Relaxed structures from a DFT study of interstitial H in amorphous In-Ga-Zn oxide (In:Ga:Zn = 1:1:2)

They can include metastable forms and reference structures, such as a clean host or a free molecule. Learned potentials proposed many of the starting structures, and made any amorphous part.

A periodic cell (Ga18HIn18O90Zn36, charge +1), relaxed in r2SCAN:
163
Lattice="12.9094 0 0 0 12.9094 0 0 0 12.9094" pbc="T T T"
Ga 9.493 0.142 0.09
O 4.118 3.557 0.112
O 5.999 5.989 0.064
O 7.436 8.885 0.07
Ga 7.61 2.719 0.19
Ga 9.228 8.409 0.264
O 2.797 10.378 0.309
O 6.486 1.306 0.39
O 0.343 4.815 0.547
O 2.62 7.174 0.523
Zn 3.899 11.884 0.501
In 11.073 5.588 0.622
Ga 3.574 8.769 0.618
O 9.237 6.654 0.748
O 5.821 11.637 0.798
O 0.801 0.101 0.876
Ga 12.029 8.9 0.987
Zn 7.567 5.868 1.139
O 3.549 0.768 1.228
Zn 12.318 11.789 1.31
Zn 6.371 9.852 1.377
O 10.288 9.236 1.529
In 0.908 6.696 1.601
O 10.884 3.73 1.652
O 7.634 3.873 1.667
O 9.078 12.294 1.674
In 3.175 4.048 1.946
Zn 5.253 1.414 1.952
O 4.8 8.856 1.952
Ga 1.906 0.839 2.109
O 0.515 8.69 2.136
Zn 7.204 12.324 2.103
O 1.588 2.649 2.17
In 12.843 3.906 2.503
O 11.937 6.223 2.532
Zn 9.359 3.971 2.706
O 1.718 5.269 2.941
O 4.447 5.496 2.897
O 7.412 10.457 2.939
O 4.578 2.881 3.034
Zn 6.108 4.43 2.971
O 6.978 6.383 2.956
In 9.538 10.539 3.025
O 11.861 11.043 3.056
O 6.501 0.745 3.281
In 5.12 7.398 3.357
O 2.044 0.025 3.723
Zn 8.449 7.173 3.805
Zn 0.062 9.464 3.819
O 12.105 1.205 3.889
O 9.404 5.459 4.15
O 9.094 2.632 4.229
O 9.422 8.692 4.336
Ga 11.584 12.378 4.335
Ga 7.491 1.725 4.43
Zn 2.971 5.59 4.382
O 12.241 4.204 4.518
O 9.818 12.001 4.535
In 11.51 6.225 4.559
Zn 6.461 10.234 4.605
O 6.556 3.415 4.717
Zn 2.952 11.508 4.663
O 1.546 10.132 4.847
Zn 0.94 1.02 4.9
Ga 4.653 2.914 4.914
O 6.052 8.378 4.924
O 4.894 11.372 4.946
In 11.067 2.623 4.976
O 3.448 7.337 4.978
Zn 8.227 4.313 5.218
O 12.766 7.943 5.199
O 3.492 4.174 5.509
Zn 1.844 8.29 5.593
Ga 5.545 12.885 5.767
O 7.324 0.592 5.876
O 4.513 1.446 5.926
O 12.547 12.383 5.92
Ga 8.96 8.98 6.106
O 7.822 10.469 6.144
Zn 8.803 12.243 6.121
O 1.36 2.06 6.371
In 4.829 8.011 6.545
Zn 0.842 10.948 6.492
O 10.972 6.302 6.608
O 2.608 11.92 6.726
Zn 2.193 3.654 6.804
O 8.155 7.446 6.801
O 10.837 2.176 6.937
O 8.769 4.298 7.039
O 3.064 9.192 7.022
O 10.464 9.289 7.143
Ga 9.306 6.075 7.285
Zn 11.64 0.455 7.406
In 12.058 7.955 7.391
Zn 2.055 0.695 7.487
Ga 3.94 10.871 7.525
O 5.419 12.168 7.555
O 9.85 12.573 7.714
O 5.62 6.474 7.774
O 1.083 7.218 7.752
O 5.414 9.561 7.945
Zn 6.896 10.793 7.87
Ga 9.782 3.14 8.059
O 0.284 10.087 8.162
O 2.975 4.693 8.345
H 12.478 3.834 8.386
Zn 10.273 10.656 8.396
O 0.541 3.772 8.51
O 0.281 0.531 8.597
Zn 5.283 0.899 8.581
Zn 7.263 7.233 8.646
Zn 1.095 5.631 8.845
In 1.91 8.878 8.809
Ga 4.3 5.908 8.852
O 5.431 2.811 8.969
O 3.245 0.94 9.052
O 8.931 6.225 9.096
O 8.361 10.776 9.085
O 10.889 4.085 9.181
O 3.573 7.554 9.416
O 3.319 10.769 9.387
Zn 0.003 11.657 9.405
O 9.057 2.174 9.53
O 11.741 7.059 9.482
Zn 0.536 2.121 9.642
In 8.842 12.848 9.589
In 3.567 3.147 9.693
O 6.805 0.618 9.906
Ga 10.503 5.792 9.928
O 11.04 11.559 9.91
Zn 7.066 2.583 9.984
In 4.901 9.308 10.034
O 6.782 8.18 10.232
Ga 2.944 12.425 10.255
O 4.335 5.164 10.622
O 1.202 5.735 10.808
O 1.415 8.659 10.871
O 6.034 10.803 10.882
O 1.23 12.089 10.938
Zn 12.792 7.405 11.046
In 7.923 9.947 10.973
O 2.124 2.643 11.084
In 10.435 2.975 11.11
O 12.407 2.324 11.302
In 2.849 6.916 11.357
O 4.074 0.093 11.603
O 6.904 3.615 11.621
O 10.472 4.997 11.603
O 9.782 9.255 11.62
O 8.507 12.184 11.637
Zn 10.973 10.813 11.664
Zn 0.865 4.018 11.82
In 6.28 12.652 11.809
O 4.426 8.341 11.89
Zn 6.269 7.579 12.027
Zn 1.338 10.334 11.972
Zn 0.011 0.609 12.112
Ga 5.367 4.56 12.073
Zn 3.409 1.793 12.431
O 9.232 1.974 12.556
O 11.23 12.605 12.668
O 12.497 10.306 12.819
O 12.143 7.367 12.859

A periodic cell (Ga18HIn18O90Zn36, charge +1), relaxed in HSE06:
163
Lattice="12.9094 0 0 0 12.9094 0 0 0 12.9094" pbc="T T T"
O 6.021 5.986 0.031
Ga 9.489 0.144 0.084
O 4.118 3.572 0.111
O 7.435 8.88 0.07
Ga 7.609 2.719 0.178
Ga 9.223 8.413 0.268
O 2.803 10.377 0.32
O 6.481 1.312 0.362
O 0.342 4.827 0.539
O 2.604 7.193 0.507
Zn 3.905 11.889 0.504
In 11.078 5.591 0.621
Ga 3.576 8.769 0.618
O 9.251 6.661 0.749
O 5.828 11.643 0.795
O 0.782 0.128 0.901
Ga 12.021 8.893 0.989
Zn 7.576 5.87 1.123
O 3.542 0.771 1.235
Zn 12.316 11.788 1.313
Zn 6.372 9.856 1.377
O 10.283 9.239 1.531
O 10.906 3.741 1.649
O 7.65 3.876 1.648
In 0.909 6.693 1.589
O 9.084 12.288 1.663
Zn 5.259 1.418 1.936
In 3.19 4.052 1.944
O 4.808 8.835 1.941
Ga 1.903 0.856 2.119
O 0.5 8.67 2.136
Zn 7.213 12.319 2.105
O 1.596 2.668 2.174
In 12.855 3.924 2.491
O 11.955 6.208 2.537
Zn 9.372 3.951 2.696
O 1.737 5.277 2.915
O 4.46 5.514 2.879
O 6.99 6.394 2.945
O 7.418 10.458 2.938
O 4.603 2.901 3.014
Zn 6.125 4.444 2.957
In 9.536 10.541 3.025
O 11.863 11.042 3.064
O 6.534 0.775 3.245
In 5.139 7.401 3.357
O 2.05 0.05 3.733
Zn 8.487 7.155 3.788
Zn 0.067 9.457 3.816
O 12.1 1.2 3.916
O 9.427 5.45 4.143
O 9.113 2.629 4.23
O 9.411 8.703 4.333
Ga 11.587 12.371 4.342
Ga 7.506 1.727 4.419
Zn 2.991 5.602 4.357
O 12.248 4.191 4.505
O 9.825 11.988 4.532
In 11.534 6.205 4.561
Zn 6.465 10.233 4.607
O 6.582 3.42 4.697
Zn 2.954 11.519 4.66
O 1.547 10.134 4.843
Zn 0.937 1.026 4.92
Ga 4.692 2.922 4.888
O 6.022 8.385 4.929
O 4.906 11.397 4.919
In 11.078 2.625 4.982
O 3.449 7.34 4.981
Zn 8.253 4.306 5.219
O 12.768 7.925 5.205
O 3.54 4.188 5.476
Zn 1.847 8.298 5.582
O 7.327 0.583 5.849
Ga 5.545 12.889 5.769
O 4.543 1.464 5.901
O 12.544 12.38 5.926
Ga 8.968 8.971 6.105
Zn 8.805 12.237 6.115
O 7.83 10.458 6.151
O 1.391 2.063 6.393
In 4.812 8.015 6.545
Zn 0.848 10.948 6.492
O 10.964 6.301 6.596
O 2.616 11.917 6.728
Zn 2.275 3.634 6.766
O 8.163 7.441 6.802
O 10.815 2.168 6.928
O 8.775 4.297 7.042
O 3.058 9.188 7.033
O 10.465 9.27 7.155
Ga 9.307 6.072 7.289
Zn 11.625 0.449 7.411
In 12.048 7.934 7.391
Zn 2.035 0.674 7.513
Ga 3.931 10.87 7.541
O 5.412 12.166 7.547
O 9.832 12.566 7.728
O 5.589 6.485 7.774
O 1.058 7.215 7.779
O 5.397 9.561 7.948
Zn 6.887 10.779 7.86
Ga 9.778 3.131 8.061
O 0.302 10.085 8.161
O 2.973 4.673 8.335
Zn 10.252 10.642 8.408
H 12.417 3.873 8.534
O 0.268 0.52 8.603
Zn 5.269 0.888 8.596
O 0.484 3.776 8.58
Zn 7.249 7.218 8.641
Zn 1.099 5.609 8.842
In 1.901 8.868 8.806
Ga 4.282 5.907 8.855
O 5.411 2.802 8.98
O 3.238 0.932 9.068
O 8.914 6.211 9.094
O 8.343 10.779 9.094
O 10.862 4.085 9.192
O 3.561 7.552 9.42
O 3.331 10.772 9.398
Zn 0.009 11.644 9.414
O 9.059 2.164 9.53
O 11.701 7.061 9.493
Zn 0.522 2.113 9.645
In 8.821 12.845 9.585
In 3.559 3.148 9.697
O 6.799 0.612 9.908
Ga 10.476 5.79 9.942
O 11.051 11.532 9.908
Zn 7.056 2.58 9.978
In 4.901 9.315 10.033
O 6.774 8.189 10.221
Ga 2.946 12.422 10.271
O 4.329 5.156 10.611
O 1.212 5.751 10.808
O 1.407 8.665 10.861
O 6.036 10.793 10.898
O 1.238 12.084 10.946
Zn 12.784 7.403 11.038
In 7.915 9.941 10.97
O 2.134 2.646 11.089
In 10.428 2.975 11.114
O 12.391 2.326 11.303
In 2.831 6.945 11.351
O 4.08 0.091 11.608
O 6.896 3.611 11.614
O 10.459 4.988 11.611
O 9.761 9.265 11.628
O 8.507 12.199 11.626
Zn 10.971 10.812 11.668
Zn 0.868 4.031 11.807
In 6.282 12.646 11.808
O 4.415 8.349 11.88
Zn 6.258 7.594 12.021
Zn 1.338 10.332 11.985
Zn 12.898 0.625 12.139
Ga 5.364 4.562 12.061
Zn 3.414 1.796 12.439
O 9.234 1.977 12.556
O 11.221 12.6 12.671
O 12.493 10.301 12.831
O 12.133 7.367 12.858

A periodic cell (Ga18HIn18O90Zn36, net moment 1 μB), relaxed in r2SCAN:
163
Lattice="12.9094 0 0 0 12.9094 0 0 0 12.9094" pbc="T T T"
Ga 9.497 0.152 0.093
O 7.455 8.92 0.107
Ga 7.592 2.759 0.217
O 6.049 6.056 0.179
O 4.293 3.589 0.286
Ga 9.237 8.405 0.257
O 6.465 1.344 0.365
O 2.779 10.42 0.355
O 0.357 4.825 0.505
O 2.635 7.206 0.525
Zn 3.905 11.92 0.481
In 11.103 5.598 0.596
O 9.262 6.645 0.724
Ga 3.572 8.809 0.654
O 0.797 0.172 0.81
O 5.826 11.651 0.795
Ga 12.042 8.919 0.966
O 3.583 0.809 1.207
Zn 7.609 5.891 1.225
Zn 12.329 11.856 1.278
Zn 6.346 9.86 1.397
O 10.301 9.197 1.538
O 10.897 3.74 1.642
In 0.921 6.704 1.575
O 7.638 3.878 1.723
O 9.078 12.257 1.652
Zn 5.262 1.469 1.949
Ga 1.928 0.858 2.044
In 3.196 4.064 2.011
O 4.781 8.872 2.015
O 0.518 8.691 2.123
Zn 7.204 12.326 2.103
O 1.605 2.658 2.244
In 12.861 3.929 2.482
O 11.962 6.194 2.53
Zn 9.384 3.969 2.72
O 1.726 5.302 2.939
Zn 6.11 4.432 3.033
O 4.451 5.495 3.027
O 6.987 6.385 3.037
O 7.39 10.467 2.96
In 9.518 10.508 2.995
O 11.856 11.033 2.999
O 4.574 2.874 3.106
O 6.545 0.798 3.233
In 5.116 7.408 3.421
O 2.043 12.839 3.61
O 12.043 1.161 3.834
Zn 0.086 9.462 3.809
Zn 8.464 7.166 3.873
O 9.093 2.639 4.249
O 9.437 5.455 4.178
O 9.422 8.707 4.347
Ga 11.532 12.338 4.283
Ga 7.466 1.758 4.441
O 12.273 4.179 4.523
Zn 2.926 5.607 4.464
O 9.774 11.963 4.508
In 11.555 6.215 4.568
Zn 6.448 10.246 4.633
Zn 2.954 11.484 4.666
Zn 0.918 0.884 4.766
O 6.53 3.433 4.789
O 1.559 10.104 4.857
In 11.091 2.596 4.973
Ga 4.574 2.912 4.972
O 6.038 8.398 4.982
O 4.896 11.41 4.961
O 3.455 7.327 5.066
Zn 8.242 4.303 5.238
O 12.762 7.946 5.195
O 3.236 4.04 5.467
Zn 1.835 8.27 5.678
Ga 5.523 12.907 5.822
O 7.302 0.602 5.866
O 12.496 12.294 5.86
O 4.506 1.468 6.011
Ga 8.981 9.011 6.118
Zn 8.759 12.238 6.087
O 1.19 1.94 6.231
O 7.806 10.469 6.172
Zn 0.844 10.929 6.492
Zn 1.691 3.694 6.559
H 1.111 5.235 6.598
O 11.018 6.298 6.616
In 4.836 8.038 6.631
O 2.575 11.96 6.719
O 8.234 7.465 6.834
O 10.839 2.15 6.931
O 8.831 4.283 7.046
O 3.07 9.25 7.04
O 10.489 9.329 7.145
Zn 11.557 0.358 7.303
Ga 9.35 6.062 7.278
In 12.06 7.969 7.419
Zn 1.887 0.714 7.507
Ga 3.916 10.929 7.553
O 5.4 12.219 7.602
O 1.112 7.313 7.745
O 9.775 12.568 7.691
O 5.771 6.595 7.867
Zn 6.886 10.838 7.903
O 5.406 9.63 7.972
Ga 9.836 3.135 8.088
O 0.284 10.133 8.19
O 3.241 4.981 8.337
Zn 10.238 10.668 8.416
O 1.197 3.557 8.513
O 0.106 0.589 8.558
Zn 5.188 0.973 8.609
Zn 1.362 5.591 8.665
Zn 7.409 7.287 8.723
In 1.933 8.952 8.85
O 3.139 0.933 9.005
Ga 4.505 6.039 9.018
O 5.247 2.833 9.124
O 9.014 6.136 9.1
O 8.35 10.801 9.112
Zn 12.795 2.416 9.239
O 11.075 3.974 9.186
In 3.207 3.169 9.42
O 3.638 7.702 9.444
O 3.304 10.82 9.409
Zn 12.864 11.724 9.395
O 11.725 7.112 9.476
O 9.062 2.217 9.561
In 8.817 12.897 9.584
O 6.793 0.676 9.894
Ga 10.625 5.722 9.886
O 10.993 11.602 9.91
Zn 6.938 2.635 10.036
In 4.92 9.364 10.064
O 6.832 8.22 10.284
Ga 2.907 12.482 10.26
O 1.242 5.777 10.694
O 4.448 5.469 10.806
O 1.424 8.696 10.899
O 6.053 10.856 10.88
O 1.196 12.11 10.924
Zn 12.845 7.378 11.01
In 7.932 9.997 11.019
O 12.41 2.342 11.179
In 10.418 2.954 11.182
O 2.313 2.79 11.257
In 2.887 6.961 11.357
O 4.076 0.109 11.59
O 10.514 4.985 11.579
O 9.794 9.294 11.638
O 8.495 12.229 11.637
O 6.937 3.7 11.655
Zn 10.981 10.857 11.664
Zn 0.956 4.054 11.765
In 6.27 12.698 11.8
O 4.458 8.433 11.947
Zn 0.064 0.666 12.002
Zn 1.344 10.369 11.983
Zn 6.267 7.603 12.064
Ga 5.395 4.643 12.153
Zn 3.534 1.888 12.42
O 9.219 1.992 12.624
O 11.24 12.667 12.638
O 12.171 7.38 12.838
O 12.493 10.343 12.821

A periodic cell (Ga18HIn18O90Zn36, net moment 1 μB), relaxed in HSE06:
163
Lattice="12.9094 0 0 0 12.9094 0 0 0 12.9094" pbc="T T T"
Ga 9.49 0.152 0.05
O 6.053 6.04 0.115
O 7.443 8.912 0.092
Ga 7.588 2.743 0.187
O 6.449 1.341 0.341
O 4.287 3.585 0.271
Ga 9.222 8.403 0.258
O 2.781 10.397 0.361
O 2.611 7.215 0.529
Zn 3.905 11.902 0.491
O 0.327 4.827 0.56
In 11.092 5.593 0.619
Ga 3.575 8.794 0.651
O 0.775 0.168 0.818
O 9.264 6.653 0.751
O 5.827 11.654 0.783
Ga 12.02 8.901 0.998
O 3.58 0.787 1.226
Zn 7.603 5.863 1.176
Zn 12.305 11.844 1.267
Zn 6.35 9.868 1.384
O 10.277 9.216 1.532
In 0.915 6.697 1.59
O 9.075 12.257 1.608
O 10.907 3.755 1.665
O 7.646 3.866 1.692
Ga 1.912 0.879 2.026
Zn 5.264 1.471 1.954
In 3.203 4.057 1.989
O 4.795 8.852 1.994
Zn 7.21 12.341 2.083
O 1.598 2.678 2.201
O 0.489 8.671 2.158
In 12.857 3.932 2.509
O 11.964 6.223 2.558
Zn 9.381 3.941 2.726
O 1.743 5.294 2.932
O 7.384 10.484 2.942
Zn 6.127 4.422 3
O 4.473 5.5 2.978
O 7.014 6.384 2.999
In 9.499 10.535 2.982
O 11.822 11.06 3.007
O 4.577 2.888 3.102
O 6.58 0.823 3.215
In 5.17 7.392 3.378
O 2.038 0.028 3.622
Zn 8.534 7.145 3.799
Zn 0.027 9.521 3.794
O 12.022 1.193 3.874
O 9.464 5.454 4.179
O 9.116 2.646 4.274
O 9.408 8.729 4.319
Ga 11.504 12.371 4.289
Ga 7.497 1.756 4.439
Zn 2.977 5.577 4.409
O 12.284 4.202 4.537
O 9.746 11.996 4.485
In 11.584 6.221 4.578
Zn 6.435 10.256 4.607
Zn 2.981 11.603 4.622
O 1.565 10.23 4.725
Zn 0.895 0.973 4.768
O 6.561 3.436 4.767
O 4.902 11.448 4.933
In 11.104 2.638 5.021
Ga 4.647 2.94 4.965
O 3.477 7.31 5.023
O 6.01 8.41 4.956
Zn 8.259 4.318 5.246
O 12.88 7.982 5.268
Zn 1.987 8.47 5.354
O 3.385 4.117 5.53
Ga 5.529 0.011 5.826
O 7.3 0.61 5.864
O 12.45 12.264 5.865
O 4.519 1.487 5.992
Ga 8.946 9.002 6.085
Zn 8.753 12.233 6.084
O 7.784 10.469 6.156
O 1.219 1.943 6.278
Zn 0.831 10.921 6.435
O 11.038 6.378 6.597
In 4.85 8.003 6.599
O 2.567 11.902 6.711
Zn 2.077 3.535 6.76
O 8.209 7.458 6.812
O 10.837 2.146 6.958
O 8.868 4.325 7.045
O 3.021 9.159 7.009
H 1.662 6.864 7.135
O 10.439 9.337 7.118
Zn 11.53 0.34 7.313
Ga 9.375 6.104 7.269
In 12.062 8.05 7.39
Zn 1.884 0.653 7.504
Ga 3.903 10.889 7.534
O 5.371 12.2 7.586
O 9.738 12.57 7.719
O 5.714 6.556 7.858
O 1.086 7.036 7.888
O 5.357 9.603 7.943
Zn 6.849 10.813 7.871
Ga 9.838 3.157 8.095
O 0.295 9.945 8.085
O 3.134 4.93 8.327
Zn 10.155 10.65 8.416
O 0.118 0.458 8.542
Zn 5.153 0.961 8.607
O 1.205 3.453 8.58
Zn 7.375 7.247 8.704
In 1.967 8.927 8.86
O 3.128 0.893 9.024
Zn 1.234 5.362 8.977
Ga 4.431 5.984 8.98
O 5.209 2.845 9.1
O 9.037 6.207 9.086
O 8.289 10.818 9.111
O 11.036 4.017 9.204
Zn 12.87 2.243 9.292
O 3.611 7.66 9.442
O 3.289 10.769 9.386
Zn 12.883 11.598 9.377
O 9.021 2.237 9.54
In 3.208 3.123 9.524
O 11.785 7.102 9.451
In 8.723 0.016 9.551
O 6.732 0.686 9.893
Ga 10.622 5.757 9.892
O 11.059 11.439 9.882
Zn 6.923 2.657 9.991
In 4.921 9.337 10.054
O 6.81 8.221 10.253
Ga 2.903 12.436 10.267
O 4.381 5.402 10.769
O 1.21 5.746 10.866
O 1.419 8.67 10.875
O 6.032 10.831 10.889
O 1.197 12.046 10.908
In 7.915 9.992 11.005
Zn 12.818 7.389 11.052
O 12.378 2.31 11.188
In 10.404 2.986 11.152
O 2.28 2.731 11.316
In 2.885 6.941 11.377
O 4.062 0.07 11.593
O 6.918 3.684 11.634
O 10.52 5.011 11.586
O 9.757 9.272 11.629
O 8.479 12.246 11.59
Zn 10.983 10.803 11.66
In 6.252 12.683 11.793
Zn 0.916 3.969 11.872
O 4.437 8.409 11.928
Zn 0.032 0.621 12.005
Zn 6.263 7.613 12.047
Zn 1.337 10.334 12.005
Ga 5.38 4.624 12.12
Zn 3.549 1.853 12.45
O 9.223 1.995 12.596
O 11.222 12.62 12.611
O 12.49 10.309 12.844
O 12.15 7.374 12.868

A periodic cell (Ga18HIn18O90Zn36, charge -1), relaxed in r2SCAN:
163
Lattice="12.9094 0 0 0 12.9094 0 0 0 12.9094" pbc="T T T"
Ga 9.489 0.149 0.077
O 7.457 8.93 0.112
Ga 7.585 2.76 0.219
O 6.073 6.063 0.186
O 4.268 3.598 0.344
Ga 9.238 8.409 0.259
O 6.467 1.334 0.363
O 2.777 10.432 0.379
O 0.373 4.834 0.514
O 2.629 7.226 0.544
Zn 3.916 11.926 0.458
In 11.108 5.615 0.591
O 9.258 6.649 0.717
Ga 3.572 8.821 0.688
O 0.791 0.179 0.806
O 5.829 11.626 0.771
Ga 12.059 8.914 0.98
O 3.59 0.805 1.195
Zn 7.609 5.903 1.265
Zn 12.322 11.866 1.282
Zn 6.323 9.827 1.417
O 10.312 9.189 1.54
O 10.901 3.739 1.582
In 0.944 6.686 1.618
O 9.082 12.231 1.628
O 7.66 3.872 1.726
Ga 1.94 0.842 2.032
Zn 5.275 1.447 1.96
O 0.538 8.682 2.132
O 4.768 8.844 2.061
Zn 7.205 12.292 2.071
In 3.219 4.034 2.153
O 1.606 2.633 2.289
In 12.856 3.908 2.453
O 11.961 6.208 2.53
Zn 9.427 3.957 2.716
Zn 6.142 4.411 3.044
O 1.716 5.284 2.992
O 4.505 5.432 3.005
O 7.396 10.445 2.955
In 9.523 10.495 2.992
O 11.872 11.009 2.995
O 6.986 6.398 3.062
O 6.582 0.759 3.223
O 4.597 2.786 3.168
In 5.037 7.335 3.471
O 2.059 12.819 3.599
O 12.064 1.109 3.794
Zn 0.086 9.442 3.82
Zn 8.466 7.163 3.884
O 9.151 2.605 4.225
O 9.451 5.454 4.165
Ga 11.565 12.301 4.291
Ga 7.53 1.72 4.412
O 12.187 4.135 4.443
O 9.425 8.705 4.356
O 9.797 11.944 4.499
In 11.578 6.181 4.579
Zn 6.445 10.196 4.62
Zn 0.964 0.924 4.722
Zn 2.961 11.463 4.665
O 6.613 3.395 4.772
Zn 2.576 5.554 4.773
O 1.563 10.09 4.864
O 4.911 11.409 4.902
In 11.139 2.513 4.989
Ga 4.68 2.912 5.037
O 5.992 8.375 4.994
O 3.424 7.273 5.09
Zn 8.31 4.271 5.227
O 12.739 7.953 5.203
O 3.395 4.011 5.56
Zn 1.819 8.251 5.704
O 7.357 0.564 5.838
Ga 5.583 12.863 5.784
H 1.213 5.326 5.94
O 12.483 12.273 5.884
O 4.66 1.468 6.123
Ga 8.987 8.999 6.127
Zn 8.794 12.194 6.088
O 1.074 1.987 6.198
O 7.803 10.447 6.169
Zn 1.617 3.784 6.467
Zn 0.862 10.936 6.497
O 11.008 6.283 6.621
In 4.802 8.016 6.648
O 2.585 11.99 6.702
O 8.229 7.459 6.837
O 10.806 2.126 6.941
O 3.06 9.266 7.047
O 8.82 4.276 7.058
O 10.484 9.318 7.167
Zn 11.561 0.352 7.326
Ga 9.339 6.053 7.285
In 12.054 7.953 7.42
Zn 1.839 0.764 7.454
Ga 3.914 10.942 7.556
O 5.417 12.195 7.574
O 9.781 12.547 7.7
O 1.1 7.339 7.776
O 5.768 6.603 7.9
Zn 6.883 10.818 7.906
O 5.398 9.616 7.978
Ga 9.829 3.131 8.099
O 0.296 10.171 8.202
Zn 5.14 1.067 8.398
O 3.219 5.05 8.363
Zn 10.245 10.66 8.443
O 1.175 3.627 8.479
O 0.106 0.62 8.57
Zn 1.35 5.627 8.7
Zn 7.407 7.3 8.733
O 3.115 0.958 8.948
In 1.924 8.971 8.862
O 5.205 2.878 9.075
Ga 4.506 6.056 9.059
O 9.007 6.143 9.107
O 8.348 10.799 9.118
Zn 12.813 2.467 9.234
O 11.067 3.986 9.184
In 3.15 3.192 9.357
O 3.306 10.849 9.406
Zn 12.879 11.748 9.399
O 11.713 7.12 9.488
O 3.636 7.731 9.468
In 8.776 0.006 9.558
O 9.075 2.208 9.572
O 6.756 0.697 9.841
Ga 10.619 5.726 9.891
O 11.016 11.591 9.921
Zn 6.841 2.634 10.051
In 4.915 9.377 10.073
Ga 2.914 12.528 10.228
O 6.831 8.236 10.296
O 1.238 5.808 10.735
O 4.45 5.508 10.851
O 1.42 8.722 10.914
O 6.049 10.875 10.865
O 1.214 12.136 10.926
Zn 12.842 7.398 11.016
In 7.926 10.016 11.034
O 12.411 2.348 11.177
O 2.325 2.805 11.237
In 10.422 2.953 11.188
In 2.884 6.991 11.38
O 4.07 0.137 11.575
O 10.508 4.988 11.58
O 9.79 9.307 11.644
O 8.475 12.249 11.616
O 6.888 3.687 11.667
Zn 10.998 10.852 11.669
Zn 0.994 4.074 11.78
In 6.252 12.723 11.764
Zn 0.064 0.674 11.991
O 4.464 8.461 11.976
Zn 1.354 10.397 11.992
Zn 6.265 7.606 12.069
Ga 5.361 4.651 12.207
Zn 3.535 1.922 12.427
O 9.21 1.991 12.622
O 11.237 12.671 12.636
O 12.161 7.39 12.837
O 12.503 10.345 12.837
